Relaxed structures: Pnma K2SO4(010) on F-43m InP(110)

1 cell of K2SO4(010) on 3 of InP(110), with [100] along [1-1-2]; the film is strained by +2.8% and −2.3% in the plane and +0.0% along its normal. The learned potential PET-MAD placed the film on the substrate, for up to three pairs of terminations. DFT then relaxed up to 6 Å on each side of the interface, with the rest of the substrate held and the rest of the film rigid, and the same atoms of each slab alone.

The strained slab of Pnma K2SO4(010) alone (28 K, 56 O and 14 S atoms), relaxed in r2SCAN+rVV10:
98
Lattice="4.162 5.886 0 -8.3241 5.886 0 0 0 33.6" pbc="T T F"
O -7.919 5.9 7.095
O -3.896 7.474 7.098
K -6.468 8.046 8.101
K -2.36 9.557 8.098
O 2.817 4.637 8.236
O -4.508 5.404 8.238
O -1.344 1.178 8.325
S 3.679 5.846 8.26
O -2.219 6.21 8.329
S -3.654 6.618 8.263
K -2.474 3.583 8.433
K 0.425 5.947 8.432
O -7.964 5.804 9.5
O -3.975 7.4 9.503
O -0.317 3.866 9.873
O -0.025 8.074 9.876
K -1.351 1.414 11.141
O 1.41 2.71 11.105
S 0.53 3.907 11.095
O -3.524 4.167 11.102
O 1.327 5.15 11.103
K -5.746 6.089 11.089
K -1.995 6.286 11.142
S -0.265 8.886 11.099
O -1.688 9.314 11.113
K -4.442 9.586 11.095
O -0.346 3.868 12.295
O -0.005 8.047 12.298
O -7.858 5.738 12.757
O -4.084 7.477 12.758
O -1.259 1.046 13.959
K 1.511 2.319 13.962
K -2.479 3.572 13.965
O 2.956 4.484 13.964
O -4.665 5.456 13.969
S 3.766 5.716 13.962
K 0.419 5.916 13.964
O -2.377 6.247 13.964
S -3.809 6.654 13.962
K -2.077 9.27 13.963
O -7.86 5.741 15.168
O -4.084 7.489 15.158
O -0.355 3.887 15.596
O 0.032 8.03 15.602
K -1.402 1.422 16.802
O 1.367 2.693 16.802
S 0.506 3.91 16.802
O -3.551 4.17 16.803
O 1.318 5.139 16.803
K -5.737 6.054 16.797
K -1.98 6.244 16.8
S -0.245 8.858 16.802
O -1.676 9.265 16.8
K -4.473 9.599 16.8
O -0.356 3.887 18.008
O 0.029 8.028 18.002
O -7.858 5.738 18.433
O -4.084 7.477 18.434
O -1.259 1.046 19.635
K 1.511 2.319 19.637
K -2.479 3.572 19.641
O 2.956 4.484 19.64
O -4.665 5.456 19.645
S 3.766 5.716 19.638
K 0.419 5.916 19.64
O -2.377 6.247 19.64
S -3.809 6.654 19.638
K -2.077 9.27 19.639
O -7.86 5.741 20.844
O -4.084 7.489 20.834
O -0.345 3.868 21.313
O -0.004 8.048 21.312
K -1.35 1.415 22.462
O 1.41 2.707 22.5
S 0.534 3.906 22.512
O -3.528 4.171 22.506
O 1.331 5.147 22.505
K -5.74 6.089 22.498
K -1.996 6.288 22.457
S -0.266 8.889 22.509
O -1.69 9.312 22.491
K -4.444 9.594 22.498
O -0.314 3.863 23.734
O -0.027 8.076 23.733
O -7.967 5.8 24.111
O -3.981 7.391 24.107
K -2.472 3.585 25.177
K 0.428 5.948 25.175
O -1.337 1.179 25.293
O -2.219 6.216 25.282
O 2.816 4.637 25.386
O -4.506 5.402 25.39
S 3.68 5.843 25.355
S -3.655 6.618 25.352
K -6.469 8.034 25.508
K -2.367 9.555 25.514
O -7.911 5.899 26.516
O -3.892 7.484 26.511
